Relaxed structures: Pnma IrSi(101) on Fm-3m MgO(100)

3 cells of IrSi(101) on 9 of MgO(100), with [1-1-1] along [011]; the film is strained by +1.6% and −4.6% in the plane and +1.8% along its normal. The learned potential PET-MAD placed the film on the substrate, for up to three pairs of terminations. DFT then relaxed up to 6 Å on each side of the interface, with the rest of the substrate held and the rest of the film rigid, and the same atoms of each slab alone.

The interface (36 Ir, 81 Mg, 81 O and 36 Si atoms), relaxed in r2SCAN+rVV10:
234
Lattice="-8.8772 0 0 -2.9591 -8.8772 0 0 0 44.8" pbc="T T F"
O -10.359 -7.398 7.109
O -7.4 -7.398 7.109
O -4.441 -7.398 7.109
Mg -8.88 -5.918 7.125
Mg -5.921 -5.918 7.125
Mg -2.962 -5.918 7.125
O -7.4 -4.439 7.109
O -4.441 -4.439 7.109
O -1.482 -4.439 7.109
Mg -8.88 -2.959 7.125
Mg -5.921 -2.959 7.125
Mg -2.962 -2.959 7.125
O -7.4 -1.48 7.109
O -4.441 -1.48 7.109
O -1.482 -1.48 7.109
Mg -5.921 0 7.125
Mg -2.962 0 7.125
Mg -0.003 0 7.125
Mg -10.359 -7.398 9.213
Mg -7.4 -7.398 9.213
Mg -4.441 -7.398 9.213
O -8.88 -5.919 9.231
O -5.921 -5.919 9.231
O -2.962 -5.919 9.231
Mg -7.4 -4.439 9.213
Mg -4.441 -4.439 9.213
Mg -1.482 -4.439 9.213
O -8.88 -2.96 9.231
O -5.921 -2.96 9.231
O -2.962 -2.96 9.231
Mg -7.4 -1.48 9.213
Mg -4.441 -1.48 9.213
Mg -1.482 -1.48 9.213
O -5.921 -0.001 9.231
O -2.962 -0.001 9.231
O -0.003 -0.001 9.231
O -10.358 -7.398 11.325
O -7.4 -7.398 11.325
O -4.44 -7.398 11.325
Mg -8.879 -5.918 11.307
Mg -5.92 -5.918 11.307
Mg -2.961 -5.918 11.307
O -7.4 -4.439 11.325
O -4.44 -4.439 11.325
O -1.481 -4.439 11.325
Mg -8.879 -2.959 11.307
Mg -5.92 -2.959 11.307
Mg -2.961 -2.959 11.307
O -7.4 -1.48 11.325
O -4.44 -1.48 11.325
O -1.481 -1.48 11.325
Mg -5.92 0 11.307
Mg -2.961 0 11.307
Mg -0.002 0 11.307
Mg -10.357 -7.398 13.407
Mg -7.398 -7.398 13.407
Mg -4.439 -7.398 13.407
O -8.877 -5.918 13.407
O -5.918 -5.918 13.407
O -2.959 -5.918 13.407
Mg -7.398 -4.439 13.407
Mg -4.439 -4.439 13.407
Mg -1.48 -4.439 13.407
O -8.877 -2.959 13.407
O -5.918 -2.959 13.407
O -2.959 -2.959 13.407
Mg -7.398 -1.48 13.407
Mg -4.439 -1.48 13.407
Mg -1.48 -1.48 13.407
O -5.918 0 13.407
O -2.959 0 13.407
O 0 0 13.407
O -10.357 -7.398 15.5
O -7.398 -7.398 15.5
O -4.439 -7.398 15.5
Mg -8.877 -5.918 15.5
Mg -5.918 -5.918 15.5
Mg -2.959 -5.918 15.5
O -7.398 -4.439 15.5
O -4.439 -4.439 15.5
O -1.48 -4.439 15.5
Mg -8.877 -2.959 15.5
Mg -5.918 -2.959 15.5
Mg -2.959 -2.959 15.5
O -7.398 -1.48 15.5
O -4.439 -1.48 15.5
O -1.48 -1.48 15.5
Mg -5.918 0 15.5
Mg -2.959 0 15.5
Mg 0 0 15.5
Mg -10.357 -7.398 17.592
Mg -7.398 -7.398 17.592
Mg -4.439 -7.398 17.592
O -8.877 -5.918 17.592
O -5.918 -5.918 17.592
O -2.959 -5.918 17.592
Mg -7.398 -4.439 17.592
Mg -4.439 -4.439 17.592
Mg -1.48 -4.439 17.592
O -8.877 -2.959 17.592
O -5.918 -2.959 17.592
O -2.959 -2.959 17.592
Mg -7.398 -1.48 17.592
Mg -4.439 -1.48 17.592
Mg -1.48 -1.48 17.592
O -5.918 0 17.592
O -2.959 0 17.592
O 0 0 17.592
Mg -8.883 -8.876 19.683
O -10.342 -7.405 19.698
O -7.395 -7.41 19.685
O -4.445 -7.404 19.692
Mg -8.88 -5.917 19.698
Mg -5.91 -5.916 19.692
Mg -2.953 -5.917 19.7
O -10.353 -4.44 19.692
O -7.393 -4.444 19.691
O -4.441 -4.435 19.689
Mg -8.88 -2.96 19.7
Mg -5.921 -2.965 19.69
Mg -2.952 -2.964 19.692
O -7.387 -1.475 19.694
O -4.44 -1.469 19.678
O -1.488 -1.474 19.694
Mg -8.875 -0.001 19.7
Mg -2.949 -0.002 19.683
Mg -7.39 -7.41 21.734
Mg -4.431 -1.484 21.715
Mg -10.351 -7.381 21.82
Mg -4.417 -7.393 21.791
O -8.843 -5.96 21.818
O -5.931 -5.949 21.793
O -2.946 -5.905 21.767
Mg -7.405 -4.458 21.789
Mg -4.408 -4.416 21.799
Mg -1.488 -4.433 21.82
O -8.879 -2.975 21.767
O -5.898 -2.931 21.797
O -2.984 -2.921 21.794
Mg -7.407 -1.483 21.793
Mg -1.493 -1.496 21.817
O -8.873 0 21.769
O -5.858 -0.006 21.887
O -3.01 -0.006 21.879
O -4.399 -7.372 23.807
O -7.385 -4.496 23.822
O -4.425 -4.386 23.821
O -7.431 -1.498 23.816
Mg -2.97 -8.869 23.891
O -10.341 -7.372 23.869
Mg -5.801 -5.88 23.876
O -10.345 -4.434 23.874
Mg -6.011 -3.021 23.9
Mg -8.881 -2.947 23.903
O -1.497 -1.508 23.851
Mg -2.962 -5.909 23.968
Mg -8.92 -5.843 24.017
Mg -6.079 -0.009 24.038
Mg -5.715 -8.871 24.06
Mg -2.896 -3.034 24.129
O -7.262 -7.466 24.395
O -4.61 -1.527 24.506
Si -7.117 -7.543 26.157
Si -4.861 -1.545 26.234
Si -6.089 -4.641 26.464
Si -10.593 -6.379 26.777
Si -8.617 -0.399 26.776
Si -9.563 -3.4 26.943
Ir -9.25 -8.526 26.985
Ir -8.327 -5.563 27.026
Ir -7.288 -2.552 26.976
Ir -4.984 -8.419 27.053
Ir -3.955 -5.526 27.107
Ir -2.9 -2.553 27.208
Ir -11.443 -7.699 28.732
Ir -1.658 -4.858 28.74
Ir -0.564 -1.615 28.726
Ir -7.096 -7.612 28.793
Ir -6.137 -4.715 28.833
Ir -5.113 -1.745 28.789
Si -4.846 -6.815 28.887
Si -3.887 -3.867 28.908
Si -2.88 -0.83 28.885
Si -9.272 -8.517 29.432
Si -7.33 -2.556 29.414
Si -8.351 -5.544 29.477
Si -9.625 -3.355 30.453
Si -10.58 -6.365 30.56
Si -8.577 -0.398 30.561
Si -6.151 -8.021 30.974
Si -5.165 -5.069 31.01
Si -4.142 -2.116 30.976
Ir -3.943 -7.16 31.191
Ir -7.438 -4.156 31.239
Ir -2.959 -4.217 31.189
Ir -6.424 -1.239 31.249
Ir -1.955 -1.196 31.183
Ir -8.41 -7.173 31.264
Ir -6.057 -6.366 32.915
Ir -5.071 -3.407 32.915
Ir -4.084 -0.448 32.915
Ir -10.519 -6.369 32.963
Ir -9.533 -3.41 32.963
Ir -8.546 -0.45 32.963
Si -9.308 -8.446 33.189
Si -8.322 -5.487 33.189
Si -7.336 -2.528 33.189
Si -3.884 -7.177 33.648
Si -2.897 -4.218 33.648
Si -1.911 -1.259 33.648
Si -6.125 -7.98 34.737
Si -5.139 -5.021 34.737
Si -4.153 -2.062 34.737
Si -9.599 -6.714 35.269
Si -8.613 -3.755 35.269
Si -7.626 -0.796 35.269
Ir -8.327 -8.83 35.362
Ir -3.969 -8.786 35.428
Ir -7.341 -5.871 35.362
Ir -2.983 -5.827 35.428
Ir -6.354 -2.912 35.362
Ir -1.996 -2.868 35.428
Ir -10.523 -8.016 37.032
Ir -9.537 -5.056 37.032
Ir -8.551 -2.098 37.032
Ir -6.129 -7.979 37.169
Ir -5.142 -5.021 37.169
Ir -4.156 -2.061 37.169
Si -3.841 -7.156 37.405
Si -2.855 -4.197 37.405
Si -1.869 -1.238 37.405
Si -8.386 -8.851 37.756
Si -7.4 -5.892 37.756
Si -6.414 -2.933 37.756

The strained slab of Pnma IrSi(101) alone (36 Ir and 36 Si atoms), relaxed in r2SCAN+rVV10:
72
Lattice="-8.8772 0 0 -2.9591 -8.8772 0 0 0 25.6" pbc="T T F"
Si -6.905 -7.666 7.108
Si -5.919 -4.707 7.108
Si -4.933 -1.748 7.108
Si -10.466 -6.402 7.494
Si -9.479 -3.443 7.494
Si -8.493 -0.483 7.494
Ir -9.17 -8.529 7.708
Ir -8.184 -5.57 7.708
Ir -7.197 -2.611 7.708
Ir -4.79 -8.503 7.879
Ir -3.803 -5.544 7.879
Ir -2.817 -2.585 7.879
Ir -11.334 -7.73 9.449
Ir -10.348 -4.771 9.449
Ir -9.362 -1.812 9.449
Ir -7 -7.681 9.526
Ir -6.014 -4.722 9.526
Ir -5.028 -1.763 9.526
Si -4.741 -6.843 9.615
Si -3.755 -3.884 9.615
Si -2.768 -0.925 9.615
Si -9.192 -8.54 10.15
Si -8.205 -5.581 10.15
Si -7.219 -2.622 10.15
Si -10.46 -6.376 11.244
Si -9.474 -3.417 11.244
Si -8.488 -0.458 11.244
Si -6.027 -8.067 11.71
Si -5.041 -5.108 11.71
Si -4.055 -2.149 11.71
Ir -3.824 -7.191 11.901
Ir -2.837 -4.232 11.901
Ir -1.851 -1.273 11.901
Ir -8.299 -7.19 11.975
Ir -7.312 -4.231 11.975
Ir -6.326 -1.272 11.975
Ir -5.944 -6.406 13.636
Ir -4.958 -3.447 13.636
Ir -3.971 -0.488 13.636
Ir -10.406 -6.409 13.683
Ir -9.42 -3.45 13.683
Ir -8.433 -0.491 13.683
Si -9.195 -8.486 13.909
Si -8.209 -5.527 13.909
Si -7.222 -2.568 13.909
Si -3.77 -7.217 14.368
Si -2.784 -4.258 14.368
Si -1.798 -1.299 14.368
Si -6.012 -8.021 15.457
Si -5.026 -5.061 15.457
Si -4.04 -2.102 15.457
Si -9.486 -6.754 15.989
Si -8.499 -3.795 15.989
Si -7.513 -0.836 15.989
Ir -8.214 -8.871 16.083
Ir -3.856 -8.826 16.148
Ir -7.227 -5.912 16.083
Ir -2.87 -5.867 16.148
Ir -6.241 -2.953 16.083
Ir -1.883 -2.908 16.148
Ir -10.41 -8.056 17.752
Ir -9.424 -5.097 17.752
Ir -8.438 -2.138 17.752
Ir -6.015 -8.02 17.889
Ir -5.029 -5.061 17.889
Ir -4.043 -2.102 17.889
Si -3.728 -7.196 18.125
Si -2.742 -4.237 18.125
Si -1.755 -1.278 18.125
Si -7.287 -5.932 18.476
Si -6.3 -2.973 18.476
Si -5.314 -0.014 18.476
